Relaxed point defects in BeZnP4 (P41)

Each is one defect in a periodic cell, named by the atoms that it adds and removes. Nearby atoms may have rearranged, and its site needn't be the most stable one. Unless it was free, the lattice is the bulk crystal's, which may come from another functional.

One Be vacancy (Be15P64Zn16, charge +2, atomic moments summing to 1.1 μB), loosely relaxed in r2SCAN:
95
Lattice="9.8654 0 0 0 9.8654 0 0 0 17.75" pbc="T T T"
Be 8.999 4.225 0.905
Be 4.075 9.173 0.901
Be 9.029 9.164 0.91
P 0.727 0.874 0.997
P 5.664 0.875 1.048
P 0.708 5.79 0.997
P 5.708 5.86 0.996
P 2.375 0.011 2.129
P 9.765 2.591 2.141
P 7.308 4.942 2.145
P 4.924 7.541 2.122
P 9.793 7.531 2.147
P 4.878 2.592 2.153
P 2.325 4.959 2.171
P 7.333 9.859 2.15
P 1.458 3.401 3.416
P 1.486 8.337 3.431
Zn 3.129 1.731 3.521
Zn 8.093 1.73 3.531
P 6.418 3.391 3.459
Zn 3.185 6.686 3.526
Zn 8.11 6.657 3.528
P 6.446 8.339 3.468
Be 0.699 9.02 5.35
P 8.985 0.744 5.435
P 4.081 0.755 5.423
Be 0.697 4.094 5.376
Be 5.644 4.095 5.363
P 4.073 5.674 5.432
P 8.992 5.674 5.437
Be 5.648 9.031 5.366
P 4.928 2.392 6.574
P 9.848 2.379 6.575
P 2.35 4.873 6.586
P 7.283 4.866 6.603
P 4.929 7.319 6.568
P 9.849 7.317 6.572
P 2.352 9.81 6.571
P 7.28 9.801 6.607
P 1.534 1.491 7.859
P 6.458 1.493 7.874
P 1.53 6.43 7.861
P 6.458 6.422 7.872
Zn 3.209 8.099 7.946
Zn 3.205 3.165 7.957
Zn 8.133 3.165 7.968
Zn 8.13 8.096 7.964
Be 0.851 0.699 9.779
Be 5.769 0.702 9.78
Be 0.85 5.632 9.783
Be 5.768 5.63 9.779
P 4.19 4.053 9.866
P 9.131 4.058 9.87
P 4.189 8.993 9.859
P 9.13 8.988 9.872
P 0.063 2.333 11.023
P 5.002 2.336 11.022
P 2.551 4.917 11.006
P 7.485 4.923 11.004
P 0.061 7.271 11.028
P 4.997 7.272 11.013
P 2.551 9.854 11.002
P 7.483 9.854 11.004
P 3.45 1.523 12.307
P 8.378 1.518 12.313
P 3.447 6.463 12.299
P 8.374 6.459 12.313
Zn 1.773 3.195 12.395
Zn 6.711 3.193 12.386
Zn 1.776 8.132 12.393
Zn 6.705 8.131 12.386
Be 4.237 0.812 14.208
Be 9.157 0.841 14.237
Be 4.242 5.782 14.203
Be 9.156 5.779 14.231
P 0.859 4.192 14.292
P 5.815 4.199 14.284
P 0.873 9.113 14.311
P 5.821 9.119 14.307
P 0.003 2.553 15.446
P 4.96 2.565 15.434
P 2.599 5.004 15.432
P 4.946 7.485 15.433
P 2.594 0.052 15.466
P 7.518 0.069 15.485
P 7.517 4.99 15.466
P 0.021 7.474 15.455
P 3.359 3.389 16.633
P 8.33 3.441 16.746
P 3.409 8.362 16.746
Zn 1.695 1.724 16.824
Zn 1.738 6.674 16.846
Zn 6.677 6.709 16.789
P 8.351 8.383 16.753
Zn 6.657 1.763 16.853

One Be vacancy (Be15P64Zn16, charge -2), relaxed in r2SCAN:
95
Lattice="9.8654 0 0 0 9.8654 0 0 0 17.75" pbc="T T T"
Be 9.014 4.26 0.931
Be 4.118 9.179 0.924
Be 9.045 9.201 0.914
P 0.762 0.921 0.992
P 5.679 0.907 1.033
P 0.732 5.829 1.03
P 5.7 5.861 0.987
P 2.385 0.028 2.133
P 7.336 0.027 2.138
P 4.839 2.648 2.099
P 2.38 4.889 2.065
P 7.306 4.992 2.141
P 9.787 2.615 2.172
P 4.903 7.544 2.155
P 9.776 7.57 2.158
P 6.389 3.401 3.405
Zn 3.165 6.629 3.416
P 1.486 8.344 3.425
Zn 3.189 1.783 3.477
Zn 8.083 1.768 3.509
P 1.463 3.44 3.451
Zn 8.091 6.7 3.515
P 6.43 8.378 3.452
Be 5.619 4.082 5.319
Be 0.693 9.021 5.343
Be 5.619 9.04 5.348
P 8.962 0.743 5.425
P 4.027 0.752 5.413
Be 0.675 4.088 5.357
P 4.022 5.672 5.394
P 8.967 5.681 5.426
P 4.884 7.305 6.544
P 4.889 2.379 6.564
P 9.82 2.375 6.574
P 2.321 4.861 6.589
P 7.25 4.858 6.582
P 9.826 7.311 6.575
P 2.324 9.796 6.591
P 7.252 9.795 6.601
P 1.497 1.477 7.872
P 6.428 1.485 7.872
Zn 3.17 3.163 7.947
Zn 8.099 3.165 7.945
P 1.506 6.414 7.872
P 6.422 6.409 7.856
Zn 3.178 8.096 7.939
Zn 8.097 8.091 7.95
Be 0.827 0.674 9.776
Be 5.765 0.683 9.785
Be 0.836 5.615 9.785
Be 5.761 5.612 9.774
P 4.179 4.024 9.865
P 9.119 4.029 9.855
P 4.186 8.958 9.856
P 9.11 8.954 9.865
P 0.071 2.311 11.021
P 5.002 2.314 11.038
P 2.551 4.898 11.014
P 7.483 4.898 10.995
P 0.069 7.247 11.04
P 5.004 7.247 11.029
P 2.548 9.827 10.995
P 7.482 9.832 11.012
P 3.447 1.494 12.313
P 8.39 1.506 12.313
P 3.455 6.439 12.317
P 8.378 6.431 12.312
Zn 1.762 3.17 12.398
Zn 6.706 3.182 12.399
Zn 1.771 8.113 12.401
Zn 6.7 8.105 12.4
Be 4.254 0.823 14.232
Be 9.186 0.842 14.246
Be 4.245 5.761 14.249
Be 9.17 5.762 14.238
P 0.873 4.187 14.285
P 5.835 4.185 14.3
P 0.913 9.125 14.311
P 5.832 9.108 14.307
P 4.941 2.545 15.418
P 0.049 7.483 15.443
P 2.618 0.073 15.494
P 7.539 0.081 15.471
P 0.045 2.551 15.454
P 2.607 4.965 15.461
P 7.536 5.006 15.483
P 4.983 7.473 15.462
P 8.387 8.401 16.734
Zn 6.645 1.768 16.847
P 8.353 3.443 16.751
P 3.499 3.513 16.782
P 3.428 8.366 16.758
Zn 1.824 1.842 16.855
Zn 1.757 6.648 16.852
Zn 6.722 6.719 16.882

One Be vacancy (Be15P64Zn16, charge +1, atomic moments summing to 0.5 μB), loosely relaxed in r2SCAN:
95
Lattice="9.8654 0 0 0 9.8654 0 0 0 17.75" pbc="T T T"
Be 9.016 4.24 0.906
Be 4.079 9.177 0.902
Be 9.043 9.166 0.916
P 0.733 0.888 1.001
P 0.725 5.806 1.013
P 5.732 5.902 0.992
P 5.685 0.863 1.058
P 2.374 0.015 2.134
P 2.384 4.927 2.074
P 7.303 4.94 2.134
P 4.918 7.549 2.131
P 4.874 2.526 2.204
P 9.776 2.608 2.153
P 9.776 7.537 2.162
P 7.354 9.856 2.164
P 1.454 3.465 3.42
P 1.48 8.337 3.433
Zn 8.116 1.732 3.53
P 6.421 3.381 3.461
Zn 3.156 6.648 3.483
Zn 8.097 6.655 3.535
P 6.44 8.347 3.478
Zn 3.057 1.753 3.552
P 8.981 0.745 5.444
P 4.065 0.763 5.424
Be 0.695 4.101 5.372
Be 5.631 4.097 5.36
P 4.057 5.679 5.409
P 8.981 5.677 5.445
Be 0.699 9.024 5.353
Be 5.635 9.038 5.37
P 4.917 2.395 6.576
P 9.839 2.386 6.578
P 2.346 4.874 6.59
P 7.271 4.861 6.603
P 4.913 7.315 6.558
P 9.84 7.322 6.576
P 2.344 9.809 6.58
P 7.273 9.796 6.61
P 1.523 1.492 7.863
P 6.449 1.49 7.874
P 1.522 6.427 7.866
P 6.443 6.418 7.868
Zn 3.204 8.098 7.945
Zn 3.194 3.171 7.957
Zn 8.123 3.166 7.972
Zn 8.117 8.094 7.97
Be 0.844 0.694 9.781
Be 5.769 0.694 9.781
Be 0.844 5.627 9.784
Be 5.764 5.626 9.78
P 4.189 4.042 9.866
P 9.127 4.043 9.87
P 4.19 8.978 9.858
P 9.124 8.976 9.868
P 0.08 2.331 11.035
P 5.01 2.33 11.028
P 2.553 4.912 11.005
P 7.486 4.916 10.999
P 0.074 7.266 11.033
P 5.006 7.266 11.025
P 2.555 9.847 11
P 7.486 9.848 11.004
P 3.455 1.518 12.301
P 8.382 1.52 12.304
P 3.45 6.456 12.298
P 8.379 6.454 12.3
Zn 1.778 3.191 12.392
Zn 6.71 3.191 12.378
Zn 1.776 8.125 12.383
Zn 6.707 8.126 12.383
Be 4.236 0.81 14.209
Be 9.164 0.847 14.228
Be 4.239 5.779 14.209
Be 9.158 5.78 14.221
P 0.869 4.198 14.29
P 5.82 4.198 14.28
P 0.882 9.121 14.293
P 5.828 9.117 14.304
P 0.01 2.558 15.445
P 4.963 2.564 15.432
P 2.599 5.002 15.445
P 0.03 7.483 15.436
P 4.95 7.484 15.436
P 2.599 0.047 15.464
P 7.522 0.081 15.482
P 7.522 4.997 15.462
P 3.367 3.385 16.643
P 8.336 3.451 16.748
P 8.37 8.396 16.746
Zn 1.697 1.709 16.825
Zn 6.697 6.72 16.779
P 3.412 8.364 16.751
Zn 6.661 1.768 16.859
Zn 1.725 6.68 16.853

One Be vacancy (Be15P64Zn16, charge -1, atomic moments summing to 0.5 μB), loosely relaxed in r2SCAN:
95
Lattice="9.8654 0 0 0 9.8654 0 0 0 17.75" pbc="T T T"
Be 9.013 4.259 0.919
Be 4.094 9.172 0.917
Be 9.04 9.192 0.908
P 0.745 0.915 1
P 5.673 0.885 1.018
P 0.732 5.825 1.025
P 5.694 5.892 0.958
P 2.371 0.021 2.137
P 7.34 0.027 2.138
P 4.844 2.584 2.128
P 2.377 4.896 2.071
P 7.276 4.987 2.104
P 4.898 7.554 2.147
P 9.776 2.622 2.168
P 9.77 7.56 2.154
P 6.385 3.401 3.417
Zn 3.162 6.633 3.43
P 1.476 8.334 3.431
P 6.431 8.379 3.449
Zn 3.093 1.776 3.519
Zn 8.087 1.764 3.512
P 1.44 3.462 3.453
Zn 8.083 6.687 3.513
Be 5.611 4.094 5.333
Be 0.686 9.026 5.343
Be 5.627 9.045 5.349
P 4.045 0.765 5.416
P 8.96 0.751 5.429
Be 0.668 4.095 5.37
P 4.024 5.679 5.398
P 8.963 5.683 5.427
P 4.891 7.313 6.542
P 4.896 2.392 6.573
P 9.818 2.381 6.58
P 2.322 4.866 6.59
P 7.252 4.858 6.586
P 9.823 7.317 6.572
P 2.329 9.808 6.577
P 7.255 9.799 6.605
P 1.5 1.481 7.866
P 6.43 1.487 7.876
P 1.507 6.421 7.867
P 6.422 6.413 7.855
Zn 3.182 8.1 7.935
Zn 3.169 3.167 7.953
Zn 8.1 3.167 7.958
Zn 8.099 8.092 7.957
Be 0.832 0.678 9.778
Be 5.764 0.684 9.788
Be 0.84 5.619 9.785
Be 5.761 5.616 9.776
P 4.181 4.029 9.866
P 9.122 4.033 9.862
P 4.186 8.961 9.855
P 9.114 8.959 9.868
P 0.076 2.317 11.028
P 5.003 2.318 11.036
P 2.552 4.902 11.014
P 7.485 4.904 10.998
P 5.003 7.25 11.029
P 0.072 7.251 11.038
P 2.55 9.831 10.996
P 7.483 9.833 11.012
P 3.451 1.497 12.309
P 8.39 1.507 12.31
P 3.456 6.44 12.318
P 8.386 6.432 12.314
Zn 1.771 3.175 12.404
Zn 6.709 3.182 12.392
Zn 1.776 8.114 12.395
Zn 6.705 8.102 12.395
Be 4.257 0.811 14.22
Be 9.191 0.843 14.238
Be 4.25 5.76 14.247
Be 9.189 5.763 14.239
P 0.906 4.186 14.314
P 5.84 4.187 14.296
P 0.913 9.125 14.305
P 5.839 9.105 14.304
P 4.951 2.54 15.409
P 0.061 7.483 15.445
P 2.62 0.069 15.486
P 7.545 0.076 15.467
P 0.047 2.548 15.458
P 2.637 4.969 15.499
P 7.544 5.003 15.477
P 4.984 7.474 15.454
P 8.359 3.444 16.749
P 8.391 8.399 16.729
Zn 6.66 1.77 16.822
P 3.496 3.438 16.778
P 3.431 8.367 16.75
Zn 1.795 1.803 16.857
Zn 1.761 6.658 16.86
Zn 6.73 6.726 16.852

One Zn vacancy (Be16P64Zn15, charge +2), relaxed in r2SCAN:
95
Lattice="9.8654 0 0 0 9.8654 0 0 0 17.75" pbc="T T T"
Be 4.07 4.211 0.906
Be 8.986 4.269 0.881
Be 8.954 9.136 0.888
Be 4.084 9.182 0.892
P 0.647 0.844 1.048
P 5.66 0.889 0.975
P 0.725 5.823 0.989
P 5.648 5.824 0.971
P 2.379 0.041 2.116
P 7.279 0.014 2.122
P 9.843 2.609 2.086
P 2.36 4.945 2.135
P 7.296 4.983 2.115
P 4.831 7.539 2.137
P 9.791 7.545 2.134
P 4.867 2.602 2.151
P 1.487 3.402 3.445
P 6.424 3.431 3.416
P 6.383 8.348 3.425
P 1.489 8.36 3.42
Zn 3.172 1.748 3.526
Zn 8.059 1.72 3.519
Zn 3.156 6.669 3.519
Zn 8.075 6.7 3.517
Be 0.708 9.043 5.343
P 4.048 0.752 5.433
P 9 0.763 5.422
Be 0.684 4.1 5.359
Be 5.633 4.096 5.353
P 4.05 5.681 5.425
P 8.984 5.691 5.415
Be 5.623 9.038 5.354
P 4.91 2.389 6.574
P 9.848 2.396 6.575
P 2.341 4.866 6.592
P 7.278 4.876 6.586
P 4.911 7.32 6.565
P 9.857 7.324 6.558
P 2.339 9.801 6.596
P 7.281 9.811 6.585
P 1.516 1.489 7.868
P 6.459 1.496 7.865
P 1.519 6.426 7.864
P 6.459 6.436 7.858
Zn 8.147 8.105 7.949
Zn 3.185 3.166 7.959
Zn 8.132 3.176 7.958
Zn 3.19 8.099 7.953
Be 0.848 0.691 9.781
Be 5.772 0.7 9.78
Be 0.861 5.644 9.794
Be 5.773 5.64 9.777
P 4.189 4.061 9.862
P 9.139 4.066 9.873
P 4.195 8.981 9.861
P 9.129 8.979 9.887
P 0.067 2.337 11.02
P 5.008 2.345 11.012
P 2.555 4.923 11.017
P 7.491 4.927 11
P 5.009 7.271 11.027
P 2.562 9.858 11.003
P 7.487 9.857 11.023
P 0.065 7.28 11.066
P 3.456 1.536 12.29
P 8.38 1.538 12.313
P 8.385 6.442 12.339
P 3.463 6.453 12.316
Zn 1.778 3.195 12.402
Zn 6.71 3.203 12.382
Zn 1.817 8.148 12.408
Zn 6.702 8.121 12.398
Be 9.14 0.822 14.228
Be 4.26 0.889 14.207
Be 9.185 5.735 14.246
Be 4.241 5.757 14.225
P 0.864 4.096 14.338
P 5.848 4.207 14.285
P 5.796 9.128 14.295
P 0.852 9.138 14.36
P 5.004 2.566 15.439
P 4.916 7.504 15.436
P 7.515 0.041 15.46
P 2.565 0.1 15.453
P 0.042 2.469 15.491
P 2.635 4.925 15.502
P 7.547 4.998 15.469
P 0.029 7.449 15.459
P 3.453 3.374 16.727
P 8.364 3.409 16.729
P 8.324 8.337 16.726
P 3.365 8.394 16.746
Zn 6.693 1.754 16.83
Zn 1.761 6.647 16.822
Zn 6.639 6.675 16.811

One Zn vacancy (Be16P64Zn15, charge -2), loosely relaxed in r2SCAN:
95
Lattice="9.8654 0 0 0 9.8654 0 0 0 17.75" pbc="T T T"
P 0.797 0.942 0.853
Be 9.034 4.229 0.89
Be 4.103 4.255 0.864
Be 4.073 9.182 0.892
Be 9.082 9.221 0.89
P 5.679 0.901 0.98
P 0.748 5.837 0.979
P 5.686 5.847 0.985
P 7.318 0.035 2.114
P 2.34 0.051 2.076
P 4.866 2.625 2.14
P 9.806 2.583 2.111
P 2.384 4.967 2.121
P 7.319 4.967 2.12
P 9.797 7.554 2.147
P 4.861 7.554 2.15
P 1.474 3.418 3.405
P 6.416 3.43 3.424
P 1.486 8.365 3.422
P 6.417 8.366 3.423
Zn 3.154 1.743 3.459
Zn 8.112 1.769 3.477
Zn 3.155 6.697 3.498
Zn 8.097 6.697 3.49
Be 0.687 4.09 5.327
Be 5.62 4.094 5.34
Be 0.686 9.022 5.337
Be 5.619 9.031 5.34
P 4.025 0.749 5.402
P 8.961 0.747 5.408
P 4.029 5.68 5.415
P 8.963 5.682 5.413
P 4.889 2.378 6.558
P 9.824 2.378 6.558
P 2.321 4.858 6.588
P 7.256 4.862 6.589
P 4.892 7.313 6.562
P 9.822 7.312 6.565
P 2.322 9.793 6.585
P 7.256 9.793 6.591
P 1.497 1.477 7.865
P 6.428 1.48 7.866
P 1.498 6.41 7.866
P 6.429 6.411 7.868
Zn 3.173 3.161 7.956
Zn 8.107 3.163 7.952
Zn 3.173 8.097 7.954
Zn 8.106 8.095 7.96
Be 0.831 0.682 9.791
Be 5.762 0.681 9.792
Be 0.832 5.613 9.791
Be 5.761 5.61 9.789
P 4.179 4.021 9.874
P 9.117 4.027 9.865
P 4.18 8.961 9.869
P 9.116 8.959 9.871
P 0.075 2.319 11.041
P 4.996 2.308 11.05
P 2.546 4.898 11.017
P 7.481 4.896 11.006
P 0.074 7.248 11.043
P 5.003 7.247 11.038
P 2.547 9.832 11.015
P 7.485 9.839 11.011
P 3.442 1.501 12.335
P 8.391 1.509 12.325
P 3.454 6.433 12.32
P 8.384 6.431 12.318
Zn 1.763 3.185 12.434
Zn 6.702 3.173 12.408
Zn 1.772 8.112 12.424
Zn 6.701 8.118 12.409
Be 9.188 5.739 14.246
Be 4.181 0.853 14.312
Be 9.201 0.853 14.263
P 5.838 4.185 14.307
Be 4.252 5.76 14.251
P 0.918 9.131 14.321
P 5.805 9.13 14.307
P 0.885 4.144 14.352
P 0.036 7.479 15.427
P 4.957 7.489 15.447
P 7.534 0.066 15.467
P 0.136 2.48 15.529
P 4.945 2.575 15.478
P 2.631 4.977 15.493
P 7.545 4.993 15.476
P 2.495 0.186 15.597
P 8.403 3.42 16.718
P 3.399 8.427 16.715
P 8.367 8.38 16.738
Zn 6.698 1.778 16.818
P 3.395 3.415 16.764
Zn 1.771 6.706 16.81
Zn 6.692 6.703 16.813

One Zn vacancy (Be16P64Zn15, charge +1, atomic moments summing to 1.6 μB), relaxed in r2SCAN:
95
Lattice="9.8654 0 0 0 9.8654 0 0 0 17.75" pbc="T T T"
Be 4.068 4.21 0.918
Be 9.017 4.254 0.905
Be 8.99 9.142 0.889
Be 4.094 9.186 0.896
P 0.7 0.881 1.001
P 5.676 0.896 0.982
P 0.745 5.822 0.986
P 5.655 5.812 0.973
P 2.38 0.041 2.107
P 7.301 0.013 2.124
P 9.82 2.604 2.119
P 2.37 4.954 2.143
P 7.302 4.963 2.113
P 4.845 7.538 2.141
P 9.786 7.534 2.143
P 4.864 2.596 2.162
P 1.486 3.407 3.438
P 6.426 3.422 3.422
P 6.401 8.342 3.42
P 1.477 8.364 3.409
Zn 3.161 1.739 3.521
Zn 8.083 1.727 3.513
Zn 3.156 6.685 3.516
Zn 8.086 6.68 3.51
Be 0.697 9.034 5.343
Be 5.623 9.028 5.35
P 4.041 0.744 5.427
P 8.982 0.754 5.424
Be 0.685 4.096 5.354
Be 5.627 4.097 5.351
P 4.041 5.683 5.423
P 8.97 5.68 5.421
P 4.902 2.385 6.566
P 9.835 2.388 6.571
P 2.333 4.863 6.592
P 7.265 4.866 6.593
P 4.902 7.318 6.567
P 9.839 7.319 6.558
P 2.333 9.794 6.594
P 7.269 9.797 6.589
P 1.508 1.483 7.865
P 6.442 1.484 7.863
P 1.507 6.418 7.863
P 6.443 6.422 7.864
Zn 3.18 3.163 7.955
Zn 8.114 3.166 7.957
Zn 3.18 8.096 7.956
Zn 8.125 8.098 7.955
Be 0.836 0.693 9.784
Be 5.772 0.697 9.788
Be 0.838 5.631 9.786
Be 5.767 5.625 9.778
P 4.184 4.041 9.865
P 9.122 4.045 9.867
P 4.189 8.974 9.867
P 9.119 8.977 9.882
P 0.08 2.337 11.031
P 5.005 2.335 11.035
P 2.552 4.92 11.007
P 7.484 4.914 11.002
P 5.009 7.262 11.028
P 2.556 9.851 11.007
P 7.489 9.855 11.027
P 0.063 7.267 11.05
P 3.445 1.528 12.306
P 8.396 1.536 12.322
P 8.378 6.441 12.321
P 3.455 6.452 12.307
Zn 1.776 3.198 12.39
Zn 6.709 3.194 12.386
Zn 1.786 8.13 12.392
Zn 6.702 8.12 12.392
Be 9.177 0.82 14.238
Be 4.241 0.868 14.229
Be 4.244 5.783 14.223
Be 9.185 5.751 14.229
P 0.9 4.169 14.314
P 5.838 4.198 14.301
P 0.876 9.122 14.33
P 5.81 9.132 14.289
P 0.03 7.461 15.449
P 4.932 7.511 15.434
P 2.558 0.096 15.473
P 7.526 0.06 15.46
P 0.09 2.516 15.487
P 4.978 2.559 15.454
P 2.621 4.992 15.473
P 7.546 4.982 15.476
P 3.431 3.424 16.723
P 8.384 3.422 16.747
P 8.335 8.356 16.723
Zn 6.701 1.757 16.833
Zn 1.759 6.69 16.831
Zn 6.652 6.699 16.821
P 3.39 8.401 16.75

One Zn vacancy (Be16P64Zn15, charge -1, atomic moments summing to 0.5 μB), relaxed in r2SCAN:
95
Lattice="9.8654 0 0 0 9.8654 0 0 0 17.75" pbc="T T T"
P 0.755 0.867 0.857
Be 4.1 4.249 0.867
Be 9.021 4.254 0.872
Be 4.109 9.166 0.895
Be 9.024 9.162 0.873
P 5.681 0.896 0.977
P 0.747 5.833 0.974
P 5.683 5.842 0.986
P 9.842 2.586 2.043
P 2.377 0.041 2.066
P 7.315 0.023 2.11
P 4.875 2.62 2.14
P 2.383 4.971 2.122
P 7.324 4.974 2.119
P 9.791 7.544 2.138
P 4.867 7.547 2.16
P 1.478 3.41 3.391
P 6.439 3.424 3.415
P 1.481 8.38 3.4
P 6.421 8.362 3.431
Zn 3.163 1.746 3.469
Zn 8.13 1.75 3.453
Zn 3.156 6.698 3.503
Zn 8.096 6.696 3.505
Be 0.687 4.084 5.326
Be 5.628 4.093 5.336
Be 0.693 9.036 5.332
Be 5.623 9.034 5.344
P 4.03 0.749 5.403
P 8.973 0.757 5.403
P 4.035 5.682 5.416
P 8.97 5.679 5.413
P 4.892 2.382 6.556
P 9.828 2.384 6.562
P 2.327 4.855 6.584
P 7.261 4.861 6.588
P 4.897 7.316 6.563
P 9.835 7.315 6.553
P 2.328 9.797 6.585
P 7.265 9.8 6.583
P 1.499 1.478 7.866
P 6.431 1.481 7.862
P 1.503 6.41 7.861
P 6.436 6.413 7.865
Zn 3.176 3.161 7.961
Zn 8.109 3.164 7.958
Zn 3.175 8.098 7.955
Zn 8.118 8.097 7.952
Be 0.831 0.686 9.791
Be 5.762 0.686 9.792
Be 0.836 5.624 9.795
Be 5.762 5.615 9.79
P 4.176 4.026 9.88
P 9.12 4.036 9.867
P 4.179 8.966 9.871
P 9.117 8.962 9.874
P 0.077 2.326 11.04
P 2.544 4.904 11.024
P 7.481 4.901 11.009
P 5.002 7.253 11.038
P 2.546 9.842 11.018
P 7.488 9.845 11.014
P 4.995 2.312 11.054
P 0.076 7.261 11.058
P 3.436 1.509 12.338
P 8.398 1.512 12.328
P 3.45 6.443 12.321
P 8.377 6.439 12.319
Zn 1.757 3.19 12.437
Zn 6.706 3.173 12.404
Zn 1.778 8.136 12.438
Zn 6.697 8.126 12.405
Be 9.182 5.744 14.238
Be 4.243 5.753 14.237
Be 4.189 0.87 14.315
Be 9.2 0.866 14.278
P 5.83 4.185 14.298
P 5.796 9.138 14.307
P 0.881 4.151 14.359
P 0.918 9.145 14.367
P 0.031 7.472 15.439
P 4.949 7.486 15.434
P 7.527 0.07 15.467
P 4.945 2.58 15.479
P 2.628 4.971 15.488
P 7.528 5.009 15.463
P 2.519 0.137 15.648
P 0.087 2.512 15.551
P 8.363 3.441 16.723
P 8.342 8.365 16.722
Zn 6.685 1.776 16.818
P 3.391 3.41 16.763
Zn 1.766 6.683 16.809
Zn 6.669 6.7 16.812
P 3.415 8.376 16.752

One P vacancy (Be16P63Zn16, charge +3), relaxed in r2SCAN:
95
Lattice="9.8654 0 0 0 9.8654 0 0 0 17.75" pbc="T T T"
Be 3.923 4.607 0.662
P 5.784 0.661 0.846
Be 9.038 4.218 0.892
Be 4.11 9.125 0.896
Be 9.109 9.175 0.894
P 0.78 0.891 0.959
P 0.743 5.822 0.965
P 5.663 5.872 1.012
P 2.413 0.026 2.104
P 9.82 2.591 2.124
P 7.244 4.818 2.121
P 2.378 4.997 2.127
P 9.803 7.526 2.133
P 7.305 9.861 2.118
P 4.846 7.541 2.198
P 1.495 3.434 3.401
P 1.488 8.347 3.422
P 6.435 8.318 3.447
Zn 8.141 1.792 3.549
Zn 8.113 6.653 3.514
P 6.554 3.497 3.632
Zn 3.152 6.682 3.561
Zn 2.962 1.645 3.675
Be 0.698 9.007 5.347
P 4.098 0.738 5.442
P 8.969 0.696 5.431
Be 0.697 4.071 5.352
Be 5.534 4.093 5.398
P 8.979 5.645 5.423
Be 5.653 9.006 5.375
P 4.014 5.674 5.457
P 9.836 2.355 6.547
P 4.902 2.379 6.612
P 2.314 4.844 6.616
P 7.283 4.843 6.6
P 4.904 7.309 6.583
P 9.831 7.303 6.555
P 2.349 9.785 6.574
P 7.264 9.781 6.611
P 1.51 1.463 7.846
P 6.454 1.477 7.883
P 1.498 6.416 7.867
P 6.445 6.407 7.869
Zn 8.137 3.133 7.973
Zn 3.165 3.153 7.987
Zn 3.178 8.091 7.975
Zn 8.125 8.085 7.97
Be 0.836 0.677 9.769
Be 5.764 0.686 9.788
Be 0.836 5.635 9.785
Be 5.767 5.624 9.787
P 4.185 4.048 9.872
P 9.122 4.062 9.87
P 4.182 8.977 9.87
P 9.121 8.965 9.874
P 0.06 2.329 11.005
P 5 2.334 11.025
P 2.549 4.924 11.006
P 7.479 4.925 11.007
P 0.074 7.266 11.039
P 4.998 7.272 11.036
P 7.481 9.846 11.004
P 2.547 9.853 11.005
P 3.443 1.528 12.304
P 8.376 1.525 12.296
P 3.444 6.46 12.311
P 8.379 6.458 12.313
Zn 1.772 3.199 12.379
Zn 6.708 3.194 12.381
Zn 1.774 8.135 12.392
Zn 6.713 8.128 12.386
Be 4.239 0.853 14.216
Be 9.175 0.867 14.216
Be 4.246 5.773 14.208
Be 9.163 5.787 14.229
P 0.874 4.206 14.283
P 5.831 4.195 14.289
P 0.883 9.14 14.3
P 5.819 9.127 14.314
P 0.041 2.565 15.433
P 4.985 2.557 15.434
P 2.601 5.004 15.436
P 4.965 7.472 15.439
P 2.607 0.075 15.452
P 7.517 0.057 15.475
P 7.525 5.011 15.469
P 0.026 7.508 15.451
P 3.423 3.444 16.705
P 8.366 3.457 16.726
P 3.43 8.38 16.724
Zn 1.76 1.769 16.801
Zn 6.694 1.825 16.85
Zn 1.753 6.7 16.803
Zn 6.686 6.7 16.829
P 8.342 8.379 16.762

One P vacancy (Be16P63Zn16, charge -1), relaxed in r2SCAN:
95
Lattice="9.8654 0 0 0 9.8654 0 0 0 17.75" pbc="T T T"
Be 9.028 4.332 0.903
Be 8.686 8.797 0.924
Be 4.172 9.157 0.922
P 5.7 0.898 0.989
Be 4.132 4.273 0.95
P 5.698 5.847 1.011
P 0.771 5.853 0.993
P 2.451 0.098 1.847
P 0.069 2.651 1.812
P 7.314 0.018 2.134
P 7.353 4.99 2.12
P 4.924 2.618 2.171
P 2.404 4.994 2.158
P 9.822 7.518 2.175
P 4.884 7.552 2.161
P 1.538 8.534 3.25
Zn 8.323 1.782 3.302
P 1.449 3.408 3.331
Zn 3.132 1.711 3.384
P 6.522 3.409 3.408
Zn 8.107 6.692 3.525
Zn 3.136 6.774 3.497
P 6.422 8.357 3.452
P 9.003 0.785 5.348
Be 0.7 4.084 5.283
Be 5.658 4.102 5.316
Be 0.734 9.072 5.252
Be 5.618 9.057 5.341
P 4.024 0.769 5.365
P 4.049 5.709 5.392
P 8.981 5.676 5.415
P 4.9 2.391 6.529
P 9.841 2.398 6.537
P -0.001 7.333 6.505
P 7.289 9.825 6.535
P 2.342 4.862 6.552
P 7.271 4.877 6.595
P 4.911 7.33 6.56
P 2.34 9.805 6.563
P 1.507 1.485 7.845
P 6.439 1.484 7.834
P 1.508 6.412 7.834
Zn 3.187 3.169 7.93
Zn 8.118 3.164 7.937
P 6.456 6.441 7.865
Zn 3.176 8.101 7.935
Zn 8.151 8.132 7.912
Be 0.837 0.698 9.777
Be 5.766 0.682 9.772
Be 0.831 5.625 9.773
Be 5.762 5.622 9.781
P 4.17 4.025 9.87
P 9.11 4.03 9.864
P 4.175 8.957 9.868
P 9.123 8.972 9.866
P 0.072 2.328 11.042
P 4.991 2.308 11.04
P 2.531 4.894 11.017
P 7.475 4.898 11.014
P 4.991 7.244 11.044
P 0.076 7.261 11.044
P 2.546 9.84 11.011
P 7.487 9.84 11.011
P 3.437 1.502 12.332
P 8.395 1.508 12.33
P 3.43 6.432 12.322
P 8.387 6.432 12.317
Zn 1.757 3.175 12.437
Zn 6.69 3.163 12.401
Zn 1.771 8.139 12.429
Zn 6.695 8.118 12.396
Be 9.183 5.713 14.237
Be 9.181 0.842 14.285
Be 4.148 0.854 14.324
P 5.778 4.147 14.315
Be 4.204 5.728 14.251
P 5.769 9.134 14.288
P 0.891 4.09 14.404
P 0.912 9.136 14.367
P 7.504 4.981 15.444
P 0.045 7.451 15.434
P 4.926 7.478 15.412
P 7.493 0.074 15.458
P 4.923 2.535 15.512
P 2.59 4.955 15.548
P 0.037 2.479 15.621
P 2.512 0.124 15.671
P 8.327 8.353 16.665
P 8.322 3.481 16.77
Zn 6.636 6.669 16.802
P 3.448 8.368 16.771
Zn 6.692 1.778 16.856
P 3.391 3.414 16.857
Zn 1.771 6.714 16.86
Zn 1.552 1.71 17.587
